Relaxed structures: Ag(001) on YF3(001) (β-YF3 structure)

The metal film is strained to fit the substrate, and the learned potential PET-MAD placed it. DFT then relaxed the substrate's upper half and the film's two nearest planes, with the rest of the film rigid.

The substrate's slab alone (72 F and 24 Y atoms), relaxed in r2SCAN+rVV10:
96
Lattice="6.3644 0 0 0 20.5152 0 0 0 27.692" pbc="T T F"
F 2.522 0.232 5.5
F 2.521 3.184 5.501
F 2.522 7.071 5.5
F 2.521 10.023 5.501
F 2.522 13.909 5.5
F 2.521 16.861 5.501
F 0.271 5.128 6.167
F 0.271 11.967 6.167
F 0.271 18.805 6.167
Y 3.981 1.709 6.3
Y 3.981 8.547 6.3
Y 3.981 15.386 6.3
Y 2.377 5.128 6.665
Y 2.377 11.966 6.665
Y 2.377 18.805 6.665
F 6.081 1.709 6.825
F 6.081 8.548 6.825
F 6.081 15.386 6.825
F 4.338 3.858 6.897
F 4.338 6.398 6.897
F 4.338 10.697 6.897
F 4.338 13.237 6.897
F 4.338 17.535 6.897
F 4.338 20.075 6.897
F 1.156 3.779 8.04
F 1.156 6.478 8.039
F 1.156 10.618 8.04
F 1.156 13.316 8.039
F 1.156 17.456 8.04
F 1.156 20.155 8.039
F 3.018 1.71 8.199
Y 5.627 5.129 8.245
F 3.018 8.548 8.199
Y 5.627 11.967 8.245
F 3.018 15.386 8.199
Y 5.627 18.805 8.245
Y 0.832 1.71 8.853
Y 0.832 8.548 8.853
Y 0.832 15.386 8.853
F 3.321 5.129 8.955
F 3.321 11.967 8.955
F 3.321 18.806 8.955
F 5.308 0.432 9.094
F 5.308 2.987 9.094
F 5.308 7.271 9.094
F 5.308 9.825 9.094
F 5.308 14.109 9.094
F 5.308 16.664 9.094
F 2.146 0.429 10.251
F 2.146 2.99 10.251
F 2.146 7.268 10.251
F 2.146 9.828 10.251
F 2.146 14.106 10.251
F 2.146 16.666 10.251
F 0.238 5.129 10.382
F 0.238 11.967 10.382
F 0.238 18.806 10.382
Y 3.988 1.71 10.508
Y 3.988 8.548 10.508
Y 3.988 15.386 10.508
F 6.201 1.709 11.141
Y 2.464 5.129 11.101
F 6.201 8.548 11.141
Y 2.464 11.967 11.101
F 6.201 15.386 11.141
Y 2.464 18.806 11.101
F 4.366 3.786 11.297
F 4.366 6.471 11.297
F 4.366 10.625 11.297
F 4.366 13.31 11.297
F 4.366 17.463 11.297
F 4.366 20.148 11.297
F 2.905 1.71 12.525
F 1.178 3.856 12.462
F 1.178 6.401 12.461
F 2.905 8.548 12.525
F 1.178 10.694 12.462
F 1.178 13.24 12.461
F 2.905 15.386 12.525
F 1.178 17.533 12.462
F 1.178 20.078 12.461
Y 5.582 5.128 12.679
Y 5.582 11.967 12.679
Y 5.582 18.805 12.679
Y 0.797 1.709 13.042
Y 0.797 8.548 13.042
Y 0.797 15.386 13.042
F 3.479 5.129 13.18
F 3.479 11.967 13.18
F 3.479 18.806 13.18
F 5.708 0.233 13.842
F 5.707 3.186 13.842
F 5.708 7.071 13.842
F 5.707 10.024 13.842
F 5.708 13.91 13.842
F 5.707 16.862 13.842

The strained film alone (64 Ag atoms), relaxed in r2SCAN+rVV10:
64
Lattice="6.3644 0 0 0 20.5152 0 0 0 27.692" pbc="T T F"
Ag 3.855 0.59 15.742
Ag 6.242 1.872 15.742
Ag 2.264 3.154 15.742
Ag 4.651 4.436 15.742
Ag 0.673 5.719 15.742
Ag 3.06 7.001 15.742
Ag 5.446 8.283 15.742
Ag 1.469 9.565 15.742
Ag 3.855 10.847 15.742
Ag 6.242 12.13 15.742
Ag 2.264 13.412 15.742
Ag 4.651 14.694 15.742
Ag 0.673 15.976 15.742
Ag 3.06 17.258 15.742
Ag 5.446 18.541 15.742
Ag 1.469 19.823 15.742
Ag 1.867 1.231 17.776
Ag 4.254 2.513 17.776
Ag 0.276 3.795 17.776
Ag 2.663 5.078 17.776
Ag 5.049 6.36 17.776
Ag 1.071 7.642 17.776
Ag 3.458 8.924 17.776
Ag 5.845 10.206 17.776
Ag 1.867 11.489 17.776
Ag 4.254 12.771 17.776
Ag 0.276 14.053 17.776
Ag 2.663 15.335 17.776
Ag 5.049 16.617 17.776
Ag 1.071 17.9 17.776
Ag 3.458 19.182 17.776
Ag 5.845 20.464 17.776
Ag 3.858 0.591 19.845
Ag 6.244 1.874 19.845
Ag 2.266 3.156 19.845
Ag 4.653 4.438 19.845
Ag 0.675 5.72 19.845
Ag 3.062 7.002 19.845
Ag 5.449 8.285 19.845
Ag 1.471 9.567 19.845
Ag 3.858 10.849 19.845
Ag 6.244 12.131 19.845
Ag 2.266 13.413 19.845
Ag 4.653 14.696 19.845
Ag 0.675 15.978 19.845
Ag 3.062 17.26 19.845
Ag 5.449 18.542 19.845
Ag 1.471 19.824 19.845
Ag 1.869 1.232 21.883
Ag 4.255 2.515 21.883
Ag 0.278 3.797 21.883
Ag 2.664 5.079 21.883
Ag 5.051 6.361 21.883
Ag 1.073 7.643 21.883
Ag 3.46 8.926 21.883
Ag 5.846 10.208 21.883
Ag 1.869 11.49 21.883
Ag 4.255 12.772 21.883
Ag 0.278 14.054 21.883
Ag 2.664 15.337 21.883
Ag 5.051 16.619 21.883
Ag 1.073 17.901 21.883
Ag 3.46 19.183 21.883
Ag 5.846 20.465 21.883
